Relaxed surfaces of Ho2RuPt (P4/mmm)

Miller indices refer to the conventional cell with roughly a = 3.4 Å, c = 6.8 Å. A slab's termination, or an adsorbate's site, needn't be the most stable one. Unless it was free, the lattice is the bulk crystal's, which may come from another functional.

A (001) slab (8 Ho, 4 Pt and 4 Ru atoms), relaxed in RPBE:
16
Lattice="4.9254 0 0 0 4.9254 0 0 0 28.9673" pbc="T T F"
Pt 0 0 7.957
Ho 2.463 0 9.389
Ho 0 2.463 9.389
Ru 2.463 2.463 11.029
Ru 0 0 11.086
Ho 2.463 0 12.717
Ho 0 2.463 12.717
Pt 0 0 14.472
Pt 2.463 2.463 14.495
Ho 2.463 0 16.25
Ho 0 2.463 16.25
Ru 0 0 17.939
Ru 2.463 2.463 17.882
Ho 2.463 0 19.578
Ho 0 2.463 19.578
Pt 2.463 2.463 21.011

A (001) slab with N added as an adsorbate (16 Ho, 1 N, 8 Pt and 8 Ru atoms), relaxed in RPBE with the first 26 atoms held:
33
Lattice="4.9254 4.9254 0 -4.9254 4.9254 0 0 0 28.9673" pbc="T T F"
Pt 0 0 6.707
Pt 0 4.925 6.707
Ho 0 2.463 8.139
Ho -2.463 4.925 8.139
Ho 2.463 4.925 8.139
Ho 0 7.388 8.139
Ru 0 0 9.836
Ru -2.463 2.463 9.779
Ru 2.463 2.463 9.779
Ru 0 4.925 9.836
Ho 0 2.463 11.467
Ho -2.463 4.925 11.467
Ho 2.463 4.925 11.467
Ho 0 7.388 11.467
Pt 0 0 13.222
Pt -2.463 2.463 13.245
Pt 2.463 2.463 13.245
Pt 0 4.925 13.222
Ho 0 2.463 15
Ho -2.463 4.925 15
Ho 2.463 4.925 15
Ho 0 7.388 15
Ru -2.463 2.463 16.632
Ru 2.463 2.463 16.632
Ru 0 0 16.689
Ru 0 4.925 16.689
Ho 0 2.361 18.46
Ho -2.564 4.925 18.46
Ho 2.564 4.925 18.46
Ho 0 7.49 18.46
N 0 0 18.771
Pt -2.463 2.463 19.858
Pt 2.463 2.463 19.858
